Relaxed surfaces of Pd7Se2 (P21/c)

Miller indices refer to the conventional cell with roughly a = 5.5 Å, b = 5.4 Å, c = 9.4 Å, beta = 93.6°. A slab's termination, or an adsorbate's site, needn't be the most stable one. Unless it was free, the lattice is the bulk crystal's, which may come from another functional.

A (10-2) slab (84 Pd and 24 Se atoms), relaxed in r2SCAN with the first 54 atoms held:
108
Lattice="10.7439 0 0 0 14.2054 0 0 0 25.4656" pbc="T T F"
Pd 7.031 1.982 6.428
Se 2.956 2.539 6.412
Pd 6.399 9.085 6.428
Se 10.474 9.642 6.412
Se 7.661 5.823 6.534
Se 5.768 12.926 6.534
Pd 1.013 1.062 6.699
Pd 1.673 8.165 6.699
Se 9.376 1.789 6.987
Pd 10.035 6.761 6.981
Se 4.054 8.892 6.987
Pd 3.395 13.864 6.981
Pd 5.41 6.698 7.118
Pd 8.02 13.8 7.118
Pd 1.012 3.577 7.691
Pd 6.316 4.138 7.724
Se 1.565 5.946 7.743
Pd 1.674 10.68 7.691
Pd 7.114 11.241 7.724
Se 1.121 13.049 7.743
Pd 4.744 1.897 7.818
Pd 9.102 4.086 7.816
Pd 3.645 4.561 7.799
Pd 8.686 8.999 7.818
Pd 4.328 11.189 7.816
Pd 9.785 11.664 7.799
Pd 7.979 6.576 8.794
Pd 5.45 13.678 8.794
Pd 10.198 0.485 8.975
Pd 3.232 7.587 8.975
Pd 7.275 1.588 9.097
Pd 6.155 8.691 9.097
Pd 2.288 1.548 9.17
Pd 0.398 8.651 9.17
Pd 0 5.861 9.619
Pd 5.372 5.861 9.619
Pd 2.686 12.964 9.619
Pd 8.058 12.964 9.619
Pd 2.248 4.195 10.17
Pd 7.62 4.195 10.17
Pd 0.438 11.298 10.17
Pd 5.81 11.298 10.17
Pd 4.843 3.024 10.253
Pd 10.215 3.024 10.253
Pd 3.215 10.127 10.253
Pd 8.587 10.127 10.253
Se 1.461 2.118 11.424
Se 6.833 2.118 11.424
Pd 1.855 6.781 11.429
Pd 7.227 6.781 11.429
Se 1.225 9.221 11.424
Se 6.597 9.221 11.424
Pd 0.831 13.884 11.429
Pd 6.203 13.884 11.429
Pd 8.881 0.774 11.495
Se 3.925 5.424 11.502
Se 9.291 5.463 11.533
Pd 4.548 7.876 11.495
Se 9.505 12.527 11.502
Se 4.139 12.566 11.533
Pd 3.586 0.752 11.574
Pd 9.844 7.854 11.574
Pd 5.847 4.396 12.524
Pd 7.583 11.498 12.524
Pd 0.631 4.621 12.642
Pd 2.055 11.724 12.642
Pd 3.134 3.307 12.722
Pd 10.296 10.41 12.722
Pd 8.485 3.51 12.806
Pd 4.945 10.613 12.806
Pd 10.71 1.871 13.217
Pd 2.72 8.974 13.217
Pd 5.408 1.671 13.453
Pd 8.022 8.774 13.453
Pd 3.368 6.21 13.75
Pd 10.062 13.313 13.75
Pd 2.126 0.398 14.116
Pd 8.171 1.125 14.127
Pd 7.132 6.05 14.107
Pd 0.56 7.501 14.116
Pd 5.259 8.228 14.127
Pd 6.298 13.153 14.107
Pd 4.465 4.03 14.974
Se 0.65 5.202 15.008
Pd 8.965 11.133 14.974
Se 2.036 12.304 15.008
Pd 1.75 2.968 15.115
Pd 0.936 10.07 15.115
Pd 6.995 3.415 15.217
Pd 6.434 10.518 15.217
Pd 9.716 3.503 15.298
Pd 3.714 10.606 15.298
Se 3.884 1.695 15.45
Se 9.546 8.798 15.45
Pd 10.649 0.912 15.784
Pd 9.361 6.302 15.754
Pd 2.78 8.014 15.784
Pd 4.069 13.405 15.754
Pd 5.019 6.38 16.133
Pd 8.41 13.483 16.133
Pd 6.154 0.959 16.166
Pd 7.276 8.061 16.166
Pd 2.545 5.389 16.333
Pd 0.141 12.492 16.333
Se 7.203 5.454 16.54
Se 6.227 12.556 16.54
Se 8.512 1.741 16.618
Se 4.918 8.844 16.618

A (10-2) slab (84 Pd and 24 Se atoms), relaxed in r2SCAN with the first 54 atoms held:
108
Lattice="10.7439 0 0 0 14.2054 0 0 0 25.4656" pbc="T T F"
Se 8.456 1.629 6.355
Se 7.263 5.339 6.439
Se 4.974 8.732 6.355
Se 6.167 12.442 6.439
Pd 2.593 5.276 6.536
Pd 0.093 12.379 6.536
Pd 6.101 0.858 6.803
Pd 5.086 6.259 6.843
Pd 7.328 7.961 6.803
Pd 8.343 13.361 6.843
Pd 9.497 6.203 6.996
Pd 3.932 13.306 6.996
Pd 10.607 0.788 7.082
Pd 2.822 7.891 7.082
Se 3.884 1.543 7.599
Pd 9.712 3.388 7.639
Se 9.546 8.646 7.599
Pd 3.718 10.491 7.639
Pd 1.756 2.808 7.778
Pd 7.002 3.311 7.762
Pd 0.93 9.911 7.778
Pd 6.428 10.414 7.762
Pd 4.455 3.9 7.891
Se 0.697 5.035 7.855
Pd 8.975 11.003 7.891
Se 1.988 12.138 7.855
Pd 2.088 0.204 8.789
Pd 8.099 0.975 8.841
Pd 7.487 6.005 8.837
Pd 0.598 7.307 8.789
Pd 5.331 8.077 8.841
Pd 5.943 13.107 8.837
Pd 3.355 6.093 9.145
Pd 10.075 13.196 9.145
Pd 0 1.689 9.619
Pd 5.372 1.689 9.619
Pd 2.686 8.791 9.619
Pd 8.058 8.791 9.619
Pd 3.124 3.354 10.17
Pd 8.496 3.354 10.17
Pd 4.934 10.457 10.17
Pd 10.306 10.457 10.17
Pd 0.529 4.526 10.253
Pd 5.901 4.526 10.253
Pd 2.157 11.628 10.253
Pd 7.529 11.628 10.253
Pd 3.517 0.768 11.429
Pd 8.889 0.768 11.429
Se 3.911 5.431 11.424
Se 9.283 5.431 11.424
Pd 4.541 7.871 11.429
Pd 9.913 7.871 11.429
Se 4.147 12.534 11.424
Se 9.519 12.534 11.424
Se 1.421 2.102 11.529
Se 6.811 2.131 11.505
Pd 7.241 6.819 11.458
Se 1.265 9.204 11.529
Se 6.619 9.234 11.505
Pd 6.189 13.921 11.458
Pd 1.837 6.781 11.614
Pd 0.849 13.884 11.614
Pd 4.841 3.058 12.638
Pd 8.589 10.16 12.638
Pd 2.24 4.151 12.745
Pd 7.635 4.176 12.731
Pd 0.446 11.254 12.745
Pd 5.795 11.278 12.731
Pd 10.203 2.906 12.774
Pd 3.227 10.009 12.774
Pd 5.376 5.829 13.213
Pd 8.054 12.931 13.213
Pd 10.698 5.684 13.387
Pd 2.732 12.787 13.387
Pd 2.208 1.428 13.764
Pd 7.27 1.556 13.806
Pd 0.478 8.53 13.764
Pd 6.16 8.659 13.806
Pd 10.199 0.371 14.041
Pd 3.231 7.474 14.041
Pd 7.96 6.528 14.127
Pd 5.47 13.631 14.127
Pd 4.705 1.866 15.038
Pd 8.725 8.968 15.038
Pd 6.29 4.098 15.142
Pd 3.627 4.557 15.108
Pd 7.14 11.201 15.142
Pd 9.803 11.66 15.108
Pd 1.02 3.511 15.241
Pd 9.071 3.962 15.164
Pd 1.666 10.613 15.241
Pd 4.359 11.065 15.164
Se 1.519 5.889 15.264
Se 1.167 12.992 15.264
Pd 5.433 6.656 15.757
Pd 7.997 13.758 15.757
Se 9.376 1.687 16.042
Pd 9.993 6.73 15.97
Se 4.054 8.789 16.042
Pd 3.437 13.833 15.97
Pd 1.046 1.019 16.286
Pd 1.639 8.122 16.286
Se 7.656 5.745 16.385
Se 5.774 12.847 16.385
Pd 7.001 1.944 16.457
Se 2.983 2.519 16.518
Pd 6.428 9.047 16.457
Se 10.447 9.622 16.518

A (10-2) slab with S added as an adsorbate (84 Pd, 1 S and 24 Se atoms), relaxed in r2SCAN with the first 54 atoms held:
109
Lattice="10.7439 0 0 0 14.2054 0 0 0 25.4656" pbc="T T F"
Se 8.456 1.629 6.355
Se 7.263 5.339 6.439
Se 4.974 8.732 6.355
Se 6.167 12.442 6.439
Pd 2.593 5.276 6.536
Pd 0.093 12.379 6.536
Pd 6.101 0.858 6.803
Pd 5.086 6.259 6.843
Pd 7.328 7.961 6.803
Pd 8.343 13.361 6.843
Pd 9.497 6.203 6.996
Pd 3.932 13.306 6.996
Pd 10.607 0.788 7.082
Pd 2.822 7.891 7.082
Se 3.884 1.543 7.599
Pd 9.712 3.388 7.639
Se 9.546 8.646 7.599
Pd 3.718 10.491 7.639
Pd 1.756 2.808 7.778
Pd 7.002 3.311 7.762
Pd 0.93 9.911 7.778
Pd 6.428 10.414 7.762
Pd 4.455 3.9 7.891
Se 0.697 5.035 7.855
Pd 8.975 11.003 7.891
Se 1.988 12.138 7.855
Pd 2.088 0.204 8.789
Pd 8.099 0.975 8.841
Pd 7.487 6.005 8.837
Pd 0.598 7.307 8.789
Pd 5.331 8.077 8.841
Pd 5.943 13.107 8.837
Pd 3.355 6.093 9.145
Pd 10.075 13.196 9.145
Pd 0 1.689 9.619
Pd 5.372 1.689 9.619
Pd 2.686 8.791 9.619
Pd 8.058 8.791 9.619
Pd 3.124 3.354 10.17
Pd 8.496 3.354 10.17
Pd 4.934 10.457 10.17
Pd 10.306 10.457 10.17
Pd 0.529 4.526 10.253
Pd 5.901 4.526 10.253
Pd 2.157 11.628 10.253
Pd 7.529 11.628 10.253
Pd 3.517 0.768 11.429
Pd 8.889 0.768 11.429
Se 3.911 5.431 11.424
Se 9.283 5.431 11.424
Pd 4.541 7.871 11.429
Pd 9.913 7.871 11.429
Se 4.147 12.534 11.424
Se 9.519 12.534 11.424
Se 6.643 9.285 11.442
Pd 6.219 13.925 11.402
Se 1.413 2.142 11.524
Pd 7.234 6.82 11.46
Pd 0.9 13.87 11.475
Se 6.755 2.161 11.601
Se 1.244 9.136 11.582
Pd 1.99 6.835 12.121
Pd 3.187 10.226 12.534
Pd 10.144 2.902 12.71
Pd 7.546 4.226 12.739
Pd 8.617 10.167 12.68
Pd 0.456 11.298 12.725
Pd 5.8 11.315 12.732
Pd 2.348 4.049 12.82
Pd 4.949 2.359 13.244
Pd 8.055 12.996 13.223
Pd 5.343 5.87 13.252
Pd 2.692 12.855 13.4
Pd 10.628 5.619 13.53
Pd 2.202 1.338 13.725
Pd 6.297 8.705 13.705
Pd 10.359 0.231 13.844
Pd 0.143 8.632 13.824
Pd 7.792 1.65 13.904
Pd 5.411 13.813 13.995
Pd 7.983 6.59 14.136
Pd 3.771 8.382 14.357
Pd 3.03 5.799 14.701
Pd 0.78 3.126 15.113
Pd 4.297 11.388 15.122
Pd 9.749 11.651 15.107
Pd 6.186 4.049 15.235
Pd 8.964 4.066 15.19
Pd 8.435 9.154 15.212
Pd 1.669 10.607 15.174
Pd 7.023 11.41 15.159
Se 1.054 13.037 15.271
Pd 3.614 2.932 15.553
Se 0.881 5.465 15.799
Pd 5.585 6.782 15.78
Pd 8.078 13.801 15.816
Pd 3.355 0.105 15.867
Pd 5.864 1.434 16.035
Pd 1.65 7.893 15.984
Pd 9.834 7.03 16.096
Se 8.262 2.02 16.341
S 4.367 4.901 16.323
Pd 5.947 9.304 16.309
Se 5.646 13.14 16.331
Pd 10.426 0.868 16.439
Se 10.481 9.525 16.391
Se 7.734 5.848 16.483
Se 3.56 9.487 16.534
Se 1.914 1.817 16.905

A (10-2) slab (84 Pd and 24 Se atoms), relaxed in r2SCAN with the first 54 atoms held:
108
Lattice="10.7439 0 0 0 14.2054 0 0 0 25.4656" pbc="T T F"
Se 8.456 1.629 6.355
Se 7.263 5.339 6.439
Se 4.974 8.732 6.355
Se 6.167 12.442 6.439
Pd 2.593 5.276 6.536
Pd 0.093 12.379 6.536
Pd 6.101 0.858 6.803
Pd 5.086 6.259 6.843
Pd 7.328 7.961 6.803
Pd 8.343 13.361 6.843
Pd 9.497 6.203 6.996
Pd 3.932 13.306 6.996
Pd 10.607 0.788 7.082
Pd 2.822 7.891 7.082
Se 3.884 1.543 7.599
Pd 9.712 3.388 7.639
Se 9.546 8.646 7.599
Pd 3.718 10.491 7.639
Pd 1.756 2.808 7.778
Pd 7.002 3.311 7.762
Pd 0.93 9.911 7.778
Pd 6.428 10.414 7.762
Pd 4.455 3.9 7.891
Se 0.697 5.035 7.855
Pd 8.975 11.003 7.891
Se 1.988 12.138 7.855
Pd 2.088 0.204 8.789
Pd 8.099 0.975 8.841
Pd 7.487 6.005 8.837
Pd 0.598 7.307 8.789
Pd 5.331 8.077 8.841
Pd 5.943 13.107 8.837
Pd 3.355 6.093 9.145
Pd 10.075 13.196 9.145
Pd 0 1.689 9.619
Pd 5.372 1.689 9.619
Pd 2.686 8.791 9.619
Pd 8.058 8.791 9.619
Pd 3.124 3.354 10.17
Pd 8.496 3.354 10.17
Pd 4.934 10.457 10.17
Pd 10.306 10.457 10.17
Pd 0.529 4.526 10.253
Pd 5.901 4.526 10.253
Pd 2.157 11.628 10.253
Pd 7.529 11.628 10.253
Pd 3.517 0.768 11.429
Pd 8.889 0.768 11.429
Se 3.911 5.431 11.424
Se 9.283 5.431 11.424
Pd 4.541 7.871 11.429
Pd 9.913 7.871 11.429
Se 4.147 12.534 11.424
Se 9.519 12.534 11.424
Pd 7.226 6.829 11.448
Pd 6.22 13.915 11.405
Se 1.426 2.211 11.549
Se 6.648 9.301 11.452
Pd 0.908 13.892 11.455
Se 6.763 2.141 11.613
Pd 1.833 6.74 11.636
Se 1.252 9.159 11.602
Pd 3.217 10.176 12.625
Pd 10.153 2.885 12.737
Pd 7.514 4.232 12.708
Pd 8.599 10.174 12.735
Pd 0.453 11.314 12.727
Pd 5.799 11.321 12.752
Pd 2.516 4.092 12.972
Pd 4.943 2.352 13.238
Pd 5.344 5.908 13.23
Pd 8.064 12.991 13.233
Pd 10.709 5.593 13.428
Pd 2.704 12.857 13.392
Pd 2.201 1.342 13.714
Pd 6.291 8.699 13.703
Pd 10.385 0.165 13.826
Pd 0.072 8.646 13.838
Pd 7.852 1.649 13.909
Pd 5.436 13.831 14.008
Pd 8.018 6.538 14.098
Pd 3.781 8.055 14.245
Pd 8.973 4.023 15.128
Pd 6.12 4.104 15.133
Pd 9.776 11.553 15.129
Pd 0.809 3.123 15.174
Pd 3.481 5.468 15.177
Pd 1.697 10.567 15.164
Pd 7.063 11.394 15.167
Pd 4.308 11.456 15.159
Pd 8.396 9.03 15.267
Se 1.086 12.988 15.275
Pd 3.711 2.883 15.538
Se 1.138 5.468 15.567
Pd 5.748 6.82 15.739
Pd 8.188 13.777 15.831
Pd 3.371 0.109 15.871
Pd 1.692 7.807 15.914
Pd 5.986 1.497 15.998
Pd 9.873 6.81 16.058
Pd 5.952 9.34 16.349
Se 3.594 9.374 16.296
Se 10.484 9.366 16.337
Se 5.748 13.188 16.327
Pd 10.622 0.82 16.422
Se 8.439 1.951 16.36
Se 7.681 5.664 16.455
Se 2.056 1.898 16.954
